Relaxed point defects in Ge8Se7S (P-1)

Each is one defect in a periodic cell, named by the atoms that it adds and removes. Nearby atoms may have rearranged, and its site needn't be the most stable one. Unless it was free, the lattice is the bulk crystal's, which may come from another functional.

One interstitial N atom (Ge48NS6Se42, charge +1), loosely relaxed in r2SCAN+rVV10:
97
Lattice="-0.8652 -5.871 10.9001 -1.4199 9.7023 10.9133 -12.9296 -7.7622 0.0018" pbc="T T T"
Ge -7.625 -3.796 1.213
Ge -10.893 -5.86 1.353
Ge -1.076 -0.005 1.398
Se -10.536 -6.334 3.845
Se -7.34 -4.372 3.77
Se -4.021 -2.891 3.944
Se -0.861 -0.626 3.894
Ge -11.27 -8.774 4.139
Ge -10.33 -2.945 4.102
Ge -0.58 2.776 4.084
Ge -7.115 -0.948 4.202
Ge -3.9 0.914 4.199
Ge -12.232 -10.668 6.818
Ge -11.295 -4.841 6.837
Ge -1.639 0.956 6.836
Ge -9.038 -8.64 6.851
Ge -2.51 -4.822 6.868
Ge -8.076 -2.92 6.895
Ge -4.901 -0.993 6.911
Se -12.064 -7.27 7.086
Se -8.796 -5.351 7.13
Se -2.403 -1.468 7.135
Se -11.195 -1.402 7.115
Se -7.949 0.516 7.058
Se -4.717 2.437 7.064
Se -1.479 4.412 7.104
Se -5.612 -3.431 7.205
Se -12.512 -10.192 9.326
S -9.3 -8.222 9.256
Se -11.644 -4.339 9.34
S -14.015 -0.411 9.261
S -5.207 -0.427 9.272
Se -1.95 1.445 9.334
Se -10.737 1.494 9.338
Se -7.526 3.505 9.279
Se -4.292 5.386 9.3
Se -2.809 -4.392 9.385
Se -8.407 -2.4 9.38
Se -6.046 -6.346 9.509
Ge -7.581 0.016 9.548
Ge -4.461 1.867 9.549
Ge -11.693 -7.779 9.587
Ge -2.078 -1.951 9.636
Ge -10.913 -1.899 9.614
Ge -1.21 3.892 9.597
Ge -8.574 -5.921 9.654
Ge -5.309 -3.895 9.727
Ge -5.378 -7.57 11.771
Ge -6.675 1.986 11.855
Ge -13.937 -7.858 12.242
Ge -13.061 -2.016 12.236
Ge -9.856 -0.053 12.225
Ge -3.35 3.781 12.227
Ge -10.693 -5.803 12.263
Ge -7.585 -3.87 12.294
Ge -4.287 -2.056 12.297
S -5.861 4.216 12.386
Se -10.956 -9.265 12.482
Se -7.78 -7.246 12.547
Se -13.227 -5.408 12.53
Se -12.354 0.424 12.532
Se -3.503 0.373 12.548
Se -9.107 2.394 12.511
Se -2.642 6.203 12.501
Se -4.441 -5.36 12.591
S -1.206 -3.563 12.608
S -9.97 -3.491 12.587
Se -6.755 -1.439 12.623
Se -6.164 1.47 14.472
Ge -6.441 4.661 14.525
Se -12.759 -2.512 14.745
Se -9.601 -0.566 14.743
Se -3.105 3.349 14.746
Se -13.68 -8.388 14.754
Se -10.479 -6.362 14.789
Se -7.247 -4.385 14.797
Se -3.95 -2.557 14.795
Ge -13.514 -4.921 15.03
Ge -10.275 -3.046 14.959
Ge -3.682 0.899 15.044
Ge -9.415 2.866 15.027
Ge -2.908 6.558 15.022
Ge -7.165 -0.993 15.148
N -6.678 3.002 15.425
Ge -7.042 3.03 17.46
Ge -11.326 -4.847 17.741
Ge -8.065 -2.933 17.685
Ge -4.826 -0.989 17.716
Ge -14.555 -6.769 17.79
Se -7.917 0.597 17.807
Se -4.618 2.409 17.943
Se -14.375 -3.404 17.998
Se -11.15 -1.41 17.989
Ge -7.632 0.099 20.313
Ge -4.332 1.934 20.434
Ge -14.134 -3.98 20.502
Ge -10.91 -1.919 20.481

One interstitial N atom (Ge48NS6Se42, atomic moments summing to 0.7 μB), loosely relaxed in r2SCAN+rVV10:
97
Lattice="-0.8652 -5.871 10.9001 -1.4199 9.7023 10.9133 -12.9296 -7.7622 0.0018" pbc="T T T"
Ge -10.905 -5.714 1.316
Ge -7.252 -4.022 1.289
Ge -4.367 -2.296 1.296
Ge -1.141 0.148 1.32
Se -10.502 -6.337 3.808
Se -7.2 -4.45 3.798
Se -4.029 -2.547 3.815
Se -0.808 -0.518 3.823
Ge -3.859 0.957 4.039
Ge -10.369 -2.95 4.053
Ge -7.088 -1.029 4.055
Ge -0.651 2.888 4.071
Ge -4.779 -4.903 4.373
Ge -12.253 -10.652 6.795
Ge -9.023 -8.68 6.788
Ge -2.574 -4.857 6.806
Ge -11.375 -4.816 6.772
Ge -8.161 -2.864 6.808
Ge -1.67 1.012 6.781
Ge -4.941 -0.894 6.852
Se -8.881 -5.304 7.049
Se -12.108 -7.246 7.057
Se -5.666 -3.348 7.089
Se -11.253 -1.372 7.099
Se -2.443 -1.414 7.073
Se -7.987 0.548 7.085
Se -4.77 2.478 7.065
Se -1.56 4.466 7.118
S -9.353 -8.192 9.175
S -5.239 -0.415 9.226
Se -12.556 -10.168 9.296
Se -6.098 -6.349 9.289
Se -2.868 -4.355 9.305
Se -11.671 -4.325 9.294
Se -8.434 -2.397 9.313
S -14.046 -0.374 9.259
Se -10.801 1.514 9.318
Se -1.985 1.474 9.289
Se -7.55 3.409 9.374
Se -4.311 5.372 9.396
Ge -11.707 -7.754 9.558
Ge -8.612 -5.917 9.557
Ge -5.381 -3.909 9.601
Ge -10.932 -1.896 9.584
Ge -2.13 -1.909 9.573
Ge -7.607 0.013 9.576
Ge -4.502 1.889 9.557
Ge -1.237 3.899 9.596
N -6.593 5.457 11.933
Ge -7.594 -3.956 12.241
Ge -13.052 -1.998 12.229
Ge -9.878 -0.078 12.196
Ge -6.662 1.892 12.164
Ge -3.357 3.854 12.208
Ge -13.929 -7.882 12.26
Ge -10.7 -5.831 12.252
Ge -4.278 -2.093 12.269
Se -7.673 -7.395 12.448
Se -10.992 -9.229 12.492
Se -13.217 -5.409 12.5
Se -4.445 -5.288 12.49
Se -6.778 -1.556 12.51
Se -12.361 0.436 12.486
Se -3.538 0.387 12.471
Se -9.131 2.367 12.49
Se -2.632 6.259 12.493
S -9.984 -3.513 12.56
S -1.215 -3.447 12.594
S -5.842 4.235 12.791
Se -7.245 -4.457 14.738
Se -12.77 -2.511 14.721
Se -9.586 -0.571 14.689
Se -6.341 1.406 14.654
Se -3.113 3.337 14.701
Se -13.741 -8.294 14.784
Se -10.453 -6.378 14.753
Se -4.008 -2.45 14.788
Ge -10.267 -3.036 14.924
Ge -3.839 0.872 14.934
Ge -13.539 -4.929 14.995
Ge -7.104 -1.013 15.017
Ge -12.662 0.942 14.998
Ge -9.439 2.831 14.999
Ge -2.931 6.748 15.001
Ge -11.348 -4.826 17.722
Ge -8.125 -2.879 17.746
Ge -7.222 2.877 17.704
Ge -14.624 -6.723 17.79
Ge -4.93 -0.937 17.775
Se -7.986 0.5 17.841
Se -14.429 -3.384 17.949
Se -11.181 -1.415 17.985
Se -4.718 2.406 17.963
Ge -14.185 -3.934 20.479
Ge -10.931 -1.909 20.509
Ge -4.366 1.958 20.495
Ge -7.658 -0.076 20.643

One interstitial Co atom (CoGe48S6Se42, charge +3), relaxed in r2SCAN+rVV10:
97
Lattice="-0.8652 -5.871 10.9001 -1.4199 9.7023 10.9133 -12.9296 -7.7622 0.0018" pbc="T T T"
Ge -10.91 -5.768 1.182
Ge -4.332 -1.91 1.183
Ge -1.068 0.09 1.288
Ge -7.437 -4.064 1.442
Se -10.492 -6.259 3.734
Se -4.098 -2.45 3.714
Se -0.818 -0.447 3.829
Se -7.199 -4.491 3.925
Ge -11.259 -8.673 4.038
Ge -0.567 2.821 4.015
Ge -10.323 -2.915 4.133
Ge -1.597 -2.874 4.081
Ge -3.843 0.91 4.094
Ge -7.134 -0.969 4.194
Ge -2.599 -4.798 6.836
Ge -11.436 -4.729 6.916
Ge -8.159 -2.921 6.905
Ge -4.962 -0.898 6.874
Ge -1.685 1.033 6.876
Se -5.67 -3.362 7.11
Se -11.265 -1.397 7.11
Se -2.449 -1.386 7.078
Se -7.994 0.488 7.096
Se -4.746 2.431 7.081
Se -1.522 4.434 7.08
Se -12.07 -7.201 7.185
Se -8.959 -5.372 7.19
S -9.177 -8.516 9.208
S -5.232 -0.445 9.249
Se -12.533 -10.105 9.324
Se -6.158 -6.323 9.327
Se -2.887 -4.294 9.339
S -14.04 -0.406 9.259
Se -1.975 1.495 9.338
Se -7.544 3.428 9.323
Se -4.305 5.357 9.303
Se -11.726 -4.267 9.371
Se -8.465 -2.434 9.363
Se -10.781 1.473 9.352
Ge -11.47 -7.913 9.457
Ge -8.59 -6.224 9.451
Ge -5.399 -3.815 9.602
Ge -10.969 -1.855 9.596
Ge -2.168 -1.844 9.576
Ge -7.614 -0.016 9.598
Ge -4.502 1.877 9.592
Ge -1.304 3.979 9.577
Co -9.852 -7.336 11.091
Ge -9.911 0.025 12.138
Ge -13.942 -7.847 12.239
Ge -13.126 -1.962 12.232
Ge -4.274 -2.02 12.219
Ge -6.564 1.961 12.236
Ge -3.483 3.876 12.23
Ge -7.575 -3.994 12.285
Se -10.753 -9.181 12.475
Se -7.823 -7.425 12.504
Ge -10.777 -5.744 12.464
Se -13.202 -5.38 12.518
Se -4.466 -5.376 12.477
S -1.186 -3.463 12.515
Se -6.795 -1.56 12.511
Se -3.5 0.413 12.508
Se -12.387 0.495 12.482
Se -9.107 2.408 12.486
Se -2.688 6.31 12.503
S -9.99 -3.55 12.604
S -5.861 4.273 12.588
Se -13.659 -8.341 14.722
Se -12.808 -2.453 14.74
Se -3.94 -2.541 14.704
Se -9.542 -0.622 14.724
Se -6.311 1.394 14.739
Se -3.094 3.359 14.737
Se -10.493 -6.342 14.85
Se -7.23 -4.448 14.774
Ge -13.557 -4.877 15.047
Ge -10.343 -3.059 15.021
Ge -6.992 -1.057 15.014
Ge -3.806 0.924 15.019
Ge -9.452 2.828 14.952
Ge -6.092 4.768 14.965
Ge -10.257 0.646 16.999
Ge -8.103 -2.951 17.72
Ge -13.657 -0.981 17.668
Ge -4.891 -0.994 17.693
Ge -7.214 2.877 17.667
Ge -14.627 -6.741 17.771
Ge -11.359 -4.834 17.763
Se -11.198 -1.573 17.913
Se -7.867 0.423 17.884
Se -14.451 -3.364 18.025
Se -4.74 2.465 18.021
Ge -10.891 -1.921 20.449
Ge -7.69 -0.014 20.429
Ge -14.166 -3.984 20.519
Ge -4.357 1.887 20.518

One interstitial Co atom (CoGe48S6Se42, charge +1, atomic moments summing to 1.9 μB), relaxed in r2SCAN+rVV10:
97
Lattice="-0.8652 -5.871 10.9001 -1.4199 9.7023 10.9133 -12.9296 -7.7622 0.0018" pbc="T T T"
Ge -10.877 -5.809 1.277
Ge -7.582 -3.935 1.289
Ge -4.274 -2.003 1.32
Ge -1.031 0.042 1.341
Se -10.409 -6.305 3.801
Se -7.317 -4.486 3.813
Se -4.037 -2.499 3.829
Ge -10.418 -2.801 3.864
Se -0.785 -0.504 3.852
Ge -0.574 2.834 4.026
Ge -7.112 -1.034 4.096
Ge -3.849 0.905 4.105
Ge -11.233 -8.753 4.166
Co -9.509 -4.374 5.236
Ge -12.249 -10.683 6.786
Ge -5.815 -6.773 6.85
Ge -11.278 -4.894 6.847
Ge -2.57 -4.868 6.787
Ge -1.687 1.023 6.802
Ge -9.058 -8.674 6.894
Ge -8.131 -3.024 6.863
Ge -4.958 -0.892 6.859
Se -12.087 -7.255 7.028
Se -5.659 -3.369 7.072
Se -11.275 -1.361 7.071
Se -2.455 -1.398 7.061
Se -7.998 0.494 7.062
Se -4.743 2.437 7.059
Se -1.503 4.434 7.073
Se -8.706 -5.557 7.223
S -5.228 -0.44 9.233
Se -12.578 -10.177 9.279
S -9.36 -8.288 9.292
Se -11.633 -4.342 9.278
Se -2.858 -4.346 9.296
Se -8.442 -2.44 9.297
S -14.026 -0.409 9.269
Se -10.779 1.47 9.329
Se -1.969 1.467 9.302
Se -7.539 3.417 9.305
Se -4.295 5.358 9.319
Se -6.025 -6.365 9.375
Ge -11.744 -7.771 9.549
Ge -10.933 -1.89 9.541
Ge -7.607 -0.013 9.548
Ge -5.358 -3.892 9.588
Ge -2.143 -1.907 9.551
Ge -4.501 1.876 9.563
Ge -1.227 3.904 9.557
Ge -8.545 -6.05 9.808
Ge -14.012 -7.782 12.171
Ge -10.739 -5.766 12.226
Ge -13.099 -1.957 12.235
Ge -4.265 -2.031 12.225
Ge -9.857 -0.084 12.222
Ge -6.564 1.965 12.247
Ge -7.599 -3.958 12.259
Ge -3.504 3.871 12.253
Se -10.947 -9.239 12.359
Se -7.668 -7.392 12.484
Se -13.253 -5.35 12.485
Se -4.421 -5.424 12.507
Se -6.769 -1.548 12.49
Se -3.57 0.421 12.486
Se -9.088 2.347 12.46
Se -2.672 6.287 12.509
S -9.979 -3.492 12.566
S -1.171 -3.507 12.556
Se -12.343 0.467 12.552
S -5.887 4.286 12.615
Se -13.712 -8.31 14.677
Se -10.477 -6.341 14.725
Se -7.229 -4.482 14.749
Se -12.774 -2.481 14.728
Se -3.939 -2.543 14.725
Se -9.55 -0.59 14.721
Se -6.329 1.375 14.748
Se -3.13 3.352 14.747
Ge -9.366 2.751 14.941
Ge -13.561 -4.889 15.001
Ge -10.28 -3.019 14.95
Ge -7.061 -1.065 14.993
Ge -3.841 0.908 15.009
Ge -6.165 4.762 15.003
Ge -2.949 6.751 15.017
Ge -11.364 -4.828 17.731
Ge -8.106 -2.945 17.694
Ge -4.87 -0.994 17.713
Ge -14.631 -6.719 17.793
Se -14.423 -3.405 17.966
Se -11.19 -1.447 17.993
Se -7.989 0.508 17.988
Se -4.709 2.41 17.983
Ge -14.164 -3.974 20.471
Ge -10.908 -1.959 20.481
Ge -7.657 -0.025 20.472
Ge -4.35 1.916 20.475

One interstitial Co atom (CoGe48S6Se42, charge -1), loosely relaxed in r2SCAN+rVV10:
97
Lattice="-0.8652 -5.871 10.9001 -1.4199 9.7023 10.9133 -12.9296 -7.7622 0.0018" pbc="T T T"
Ge -7.338 -4.04 0.934
Ge -4.316 -2.216 1.056
Ge -10.847 -5.843 1.351
Ge -1.072 0.056 1.36
Co -5.602 -3.648 2.444
Se -10.499 -6.351 3.853
Se -0.788 -0.531 3.861
Ge -10.251 -3 4.037
Se -4.054 -2.448 4.002
Se -7.283 -4.322 4.085
Ge -7.079 -1.03 4.087
Ge -3.864 0.894 4.08
Ge -0.595 2.847 4.054
Ge -7.981 -6.77 4.155
Ge -4.819 -4.84 4.403
Ge -12.288 -10.671 6.803
Ge -9.079 -8.674 6.801
Ge -5.813 -6.761 6.81
Ge -11.397 -4.813 6.81
Ge -2.574 -4.838 6.846
Ge -8.098 -2.919 6.785
Ge -1.697 0.997 6.81
Ge -4.926 -0.944 6.864
Se -12.131 -7.252 7.069
Se -8.898 -5.329 7.068
Se -11.24 -1.408 7.108
Se -2.431 -1.436 7.117
Se -7.987 0.492 7.07
Se -4.763 2.437 7.055
Se -1.515 4.41 7.081
Se -5.625 -3.387 7.205
S -9.38 -8.181 9.172
S -14.041 -0.42 9.249
S -5.233 -0.433 9.248
Se -7.552 3.426 9.244
Se -12.547 -10.186 9.311
Se -6.13 -6.318 9.307
Se -11.682 -4.335 9.322
Se -8.428 -2.413 9.325
Se -10.772 1.48 9.327
Se -1.989 1.464 9.311
Se -4.295 5.355 9.259
Se -2.849 -4.376 9.369
Ge -8.651 -5.882 9.546
Ge -11.746 -7.762 9.565
Ge -10.913 -1.903 9.606
Ge -2.116 -1.933 9.616
Ge -7.607 0.004 9.581
Ge -4.516 1.875 9.574
Ge -1.262 3.904 9.588
Ge -5.355 -3.908 9.7
Ge -13.943 -7.855 12.245
Ge -7.607 -3.941 12.25
Ge -13.12 -1.993 12.235
Ge -9.845 0.034 12.215
Ge -6.616 2.061 12.233
Ge -3.555 3.894 12.245
Ge -10.717 -5.803 12.264
Ge -4.26 -2.06 12.252
Se -10.775 -9.369 12.471
Se -7.612 -7.467 12.48
Se -4.433 -5.492 12.523
Se -13.235 -5.395 12.518
Se -6.764 -1.532 12.484
Se -12.357 0.437 12.505
Se -3.519 0.391 12.487
Se -9.109 2.508 12.546
S -5.92 4.368 12.458
Se -2.71 6.29 12.518
S -9.997 -3.483 12.569
S -1.177 -3.503 12.592
Se -13.645 -8.353 14.724
Se -10.442 -6.406 14.748
Se -7.232 -4.443 14.743
Se -12.794 -2.488 14.727
Se -3.97 -2.525 14.742
Se -9.546 -0.543 14.706
Se -6.324 1.419 14.731
Se -3.138 3.362 14.739
Ge -10.279 -2.987 14.939
Ge -13.57 -4.909 15.013
Ge -7.05 -1.024 14.977
Ge -12.648 0.917 15.015
Ge -3.837 0.91 14.98
Ge -2.984 6.734 15.033
Ge -8.116 -2.955 17.639
Ge -11.346 -4.862 17.737
Ge -4.874 -1.007 17.66
Ge -14.604 -6.765 17.78
Se -14.422 -3.41 17.986
Se -11.208 -1.415 17.957
Se -7.999 0.507 17.988
Se -4.738 2.429 17.979
Ge -14.162 -3.988 20.497
Ge -10.909 -1.908 20.472
Ge -7.657 -0.045 20.452
Ge -4.379 1.917 20.477

One interstitial Co atom (CoGe48S6Se42, atomic moments summing to 1.1 μB), loosely relaxed in r2SCAN+rVV10:
97
Lattice="-0.8652 -5.871 10.9001 -1.4199 9.7023 10.9133 -12.9296 -7.7622 0.0018" pbc="T T T"
Ge -10.87 -5.81 1.313
Ge -7.58 -3.92 1.322
Ge -4.284 -1.991 1.329
Ge -1.027 0.045 1.348
Se -10.415 -6.308 3.844
Se -7.314 -4.47 3.842
Se -4.024 -2.504 3.835
Se -0.796 -0.509 3.861
Ge -10.403 -2.863 3.977
Ge -7.088 -1.044 4.122
Ge -3.857 0.916 4.121
Ge -0.6 2.837 4.055
Ge -11.251 -8.741 4.238
Co -9.582 -4.463 5.382
Ge -11.603 -4.656 6.54
Ge -12.264 -10.657 6.813
Ge -5.841 -6.727 6.832
Ge -1.633 0.994 6.797
Ge -9.09 -8.63 6.912
Ge -8.123 -3.042 6.856
Ge -4.939 -0.888 6.866
Se -12.065 -7.231 6.998
Se -8.51 -5.616 7.115
Se -5.627 -3.345 7.08
Se -2.447 -1.414 7.072
Se -11.301 -1.347 7.09
Se -7.995 0.495 7.076
Se -4.764 2.467 7.076
Se -1.59 4.497 7.092
Se -11.627 -4.333 9.157
S -5.224 -0.428 9.239
Se -12.57 -10.166 9.303
S -9.379 -8.24 9.293
Se -2.849 -4.353 9.31
Se -8.441 -2.463 9.298
S -14.013 -0.405 9.309
Se -10.776 1.479 9.342
Se -1.952 1.47 9.296
Se -7.549 3.443 9.319
Se -6.049 -6.34 9.374
Se -4.353 5.393 9.366
Ge -11.762 -7.729 9.496
Ge -8.619 -5.945 9.644
Ge -5.353 -3.888 9.589
Ge -10.943 -1.932 9.554
Ge -2.138 -1.914 9.561
Ge -7.61 -0.032 9.557
Ge -4.483 1.885 9.563
Ge -1.193 3.905 9.562
Ge -13.984 -7.796 12.197
Ge -10.727 -5.798 12.233
Ge -4.276 -2.029 12.235
Ge -13.083 -1.947 12.24
Ge -9.872 -0.071 12.23
Ge -6.565 1.959 12.247
Ge -3.49 3.871 12.247
Ge -7.594 -3.971 12.261
Se -10.945 -9.252 12.441
Se -7.667 -7.377 12.512
Se -13.24 -5.361 12.495
Se -4.419 -5.419 12.521
Se -6.783 -1.546 12.492
Se -3.548 0.417 12.505
Se -9.087 2.359 12.48
Se -2.659 6.286 12.519
S -9.974 -3.521 12.589
S -1.168 -3.514 12.564
Se -12.349 0.474 12.59
S -5.877 4.275 12.608
Se -13.709 -8.328 14.714
Se -12.772 -2.488 14.736
Se -3.964 -2.529 14.734
Se -9.548 -0.594 14.724
Se -3.115 3.346 14.747
Se -10.457 -6.392 14.757
Se -7.233 -4.478 14.761
Se -6.324 1.376 14.751
Ge -13.546 -4.898 15.01
Ge -10.28 -3.023 14.968
Ge -7.058 -1.065 14.998
Ge -3.837 0.907 15.024
Ge -9.37 2.771 14.968
Ge -6.167 4.755 14.995
Ge -2.945 6.742 15.028
Ge -11.364 -4.828 17.742
Ge -8.123 -2.936 17.713
Ge -3.979 4.805 17.719
Ge -14.673 -6.681 17.823
Ge -4.938 -0.935 17.773
Se -14.408 -3.396 17.987
Se -11.207 -1.422 18.003
Se -8.014 0.542 17.986
Se -4.682 2.386 18.01
Ge -14.158 -3.968 20.49
Ge -10.919 -1.944 20.481
Ge -7.71 0.025 20.475
Ge -4.348 1.942 20.489

One interstitial Co atom (CoGe48S6Se42, charge +2, atomic moments summing to 1 μB), relaxed in r2SCAN+rVV10:
97
Lattice="-0.8652 -5.871 10.9001 -1.4199 9.7023 10.9133 -12.9296 -7.7622 0.0018" pbc="T T T"
Ge -10.887 -5.782 1.229
Ge -4.324 -1.935 1.236
Ge -1.064 0.084 1.297
Ge -7.459 -4.023 1.413
Se -10.491 -6.285 3.766
Se -4.063 -2.473 3.755
Se -0.813 -0.466 3.832
Se -7.196 -4.478 3.903
Ge -0.579 2.822 4.024
Ge -11.258 -8.699 4.058
Ge -1.567 -2.903 4.087
Ge -3.846 0.913 4.104
Ge -10.326 -2.947 4.153
Ge -7.106 -0.993 4.197
Ge -12.247 -10.677 6.778
Ge -5.801 -6.804 6.772
Ge -2.593 -4.805 6.828
Ge -1.674 1.028 6.841
Ge -11.419 -4.765 6.864
Ge -8.159 -2.905 6.874
Ge -4.949 -0.903 6.885
Se -12.076 -7.224 7.1
Se -8.935 -5.353 7.118
Se -5.667 -3.364 7.102
Se -11.269 -1.388 7.109
Se -2.437 -1.398 7.082
Se -7.993 0.505 7.099
Se -4.756 2.447 7.076
Se -1.536 4.442 7.077
S -9.241 -8.413 9.202
Se -12.535 -10.15 9.314
Se -6.135 -6.332 9.31
Se -11.714 -4.284 9.335
Se -2.881 -4.318 9.333
Se -8.466 -2.426 9.349
S -14.044 -0.401 9.256
S -5.233 -0.437 9.257
Se -1.965 1.488 9.322
Se -7.552 3.451 9.329
Se -4.325 5.381 9.311
Se -10.787 1.494 9.357
Ge -11.585 -7.848 9.472
Ge -8.606 -6.091 9.466
Ge -5.394 -3.848 9.592
Ge -10.968 -1.868 9.589
Ge -2.139 -1.875 9.574
Ge -7.617 -0.01 9.592
Ge -4.491 1.88 9.582
Ge -1.288 3.963 9.564
Co -9.871 -7.302 11.106
Ge -9.911 0.031 12.137
Ge -13.931 -7.854 12.237
Ge -13.115 -1.971 12.224
Ge -4.273 -2.035 12.216
Ge -6.571 1.962 12.231
Ge -3.481 3.871 12.222
Ge -7.584 -4.009 12.285
Se -10.783 -9.223 12.513
Se -7.765 -7.418 12.538
Ge -10.775 -5.75 12.509
Se -13.203 -5.387 12.53
Se -4.46 -5.385 12.489
S -1.183 -3.472 12.531
Se -6.796 -1.573 12.504
Se -3.495 0.402 12.496
Se -12.385 0.484 12.49
Se -9.11 2.412 12.49
Se -2.676 6.296 12.503
S -9.989 -3.55 12.619
S -5.857 4.267 12.591
Se -13.658 -8.351 14.726
Se -12.798 -2.467 14.736
Se -3.951 -2.537 14.71
Se -9.541 -0.62 14.728
Se -6.305 1.378 14.727
Se -3.097 3.348 14.727
Se -7.227 -4.456 14.775
Se -10.475 -6.37 14.888
Ge -10.334 -3.06 15.03
Ge -6.994 -1.067 15.005
Ge -3.802 0.909 15.004
Ge -9.439 2.838 14.964
Ge -6.097 4.755 14.971
Ge -13.558 -4.883 15.055
Ge -10.268 0.664 17.017
Ge -8.111 -2.935 17.734
Ge -4.904 -0.978 17.707
Ge -14.632 -6.735 17.776
Ge -11.358 -4.831 17.77
Se -11.196 -1.559 17.913
Se -7.879 0.436 17.883
Se -14.447 -3.378 17.991
Se -4.736 2.46 17.995
Ge -10.9 -1.885 20.447
Ge -7.719 0.022 20.427
Ge -14.177 -3.97 20.49
Ge -4.364 1.91 20.494

One interstitial Fe atom (FeGe48S6Se42, charge +2, atomic moments summing to 3.6 μB), loosely relaxed in r2SCAN+rVV10:
97
Lattice="-0.8652 -5.871 10.9001 -1.4199 9.7023 10.9133 -12.9296 -7.7622 0.0018" pbc="T T T"
Ge -10.849 -5.862 1.342
Ge -4.298 -2.005 1.337
Ge -1.03 0.024 1.331
Ge -7.659 -3.745 1.58
Se -10.497 -6.338 3.844
Se -4.018 -2.515 3.826
Se -0.781 -0.543 3.835
Se -7.273 -4.368 3.957
Ge -0.587 2.837 4.041
Ge -10.368 -2.893 4.142
Ge -3.81 0.904 4.098
Ge -8.03 -6.8 4.195
Ge -7.159 -1.003 4.194
Ge -12.294 -10.642 6.826
Ge -5.791 -6.798 6.822
Ge -2.574 -4.852 6.811
Ge -11.399 -4.813 6.814
Ge -8.151 -2.876 6.848
Ge -1.685 0.985 6.792
Ge -9.096 -8.633 6.905
Ge -4.925 -0.93 6.871
Se -7.981 0.411 7.007
Se -4.661 2.402 6.984
Se -12.108 -7.256 7.066
Se -8.9 -5.314 7.07
Se -5.66 -3.373 7.104
Se -11.255 -1.378 7.106
Se -2.432 -1.44 7.093
Se -1.531 4.444 7.099
Se -7.527 3.344 9.045
S -5.226 -0.438 9.235
Se -12.544 -10.176 9.323
S -9.377 -8.172 9.262
Se -6.122 -6.343 9.308
Se -2.862 -4.373 9.316
Se -11.679 -4.331 9.322
Se -8.431 -2.404 9.349
S -14.032 -0.387 9.261
Se -10.782 1.503 9.317
Se -1.995 1.461 9.294
Se -4.294 5.362 9.319
Ge -7.588 0.042 9.537
Ge -4.524 1.876 9.52
Ge -11.765 -7.734 9.558
Ge -8.641 -5.872 9.554
Ge -5.36 -3.9 9.591
Ge -10.937 -1.902 9.594
Ge -2.122 -1.935 9.595
Ge -1.256 3.893 9.588
Fe -7.889 4.265 11.162
Ge -7.675 -3.854 12.139
Ge -13.976 -7.808 12.219
Ge -10.75 -5.776 12.236
Ge -13.092 -1.988 12.21
Ge -4.275 -2.029 12.2
Ge -9.878 -0.059 12.177
Ge -3.465 3.863 12.169
Ge -6.536 1.811 12.371
Se -10.946 -9.264 12.513
Se -13.262 -5.364 12.514
Se -4.432 -5.445 12.496
Se -6.788 -1.491 12.478
Se -3.549 0.401 12.504
Se -12.354 0.452 12.497
Se -2.67 6.268 12.485
Se -7.674 -7.321 12.552
S -1.151 -3.535 12.562
S -10.018 -3.448 12.558
Se -9.032 2.382 12.581
S -5.937 4.187 12.608
Se -13.703 -8.338 14.721
Se -7.213 -4.471 14.729
Se -12.796 -2.471 14.728
Se -3.957 -2.539 14.693
Se -9.56 -0.533 14.69
Se -3.154 3.355 14.69
Se -10.491 -6.334 14.752
Ge -10.31 -2.967 14.923
Se -6.306 1.331 14.86
Ge -13.583 -4.887 15.015
Ge -7.084 -1.075 14.969
Ge -12.636 0.911 15.016
Ge -3.79 0.891 15.022
Ge -6.189 4.781 15.032
Ge -2.93 6.716 14.998
Ge -7.921 -3.224 17.041
Ge -11.331 -4.846 17.706
Ge -4.879 -0.995 17.701
Ge -14.622 -6.733 17.786
Se -14.426 -3.391 17.961
Se -11.205 -1.389 17.986
Se -8.013 0.495 18.017
Se -4.718 2.407 17.986
Ge -10.907 -1.965 20.415
Ge -7.598 -0.001 20.426
Ge -14.181 -3.946 20.465
Ge -4.341 1.938 20.484
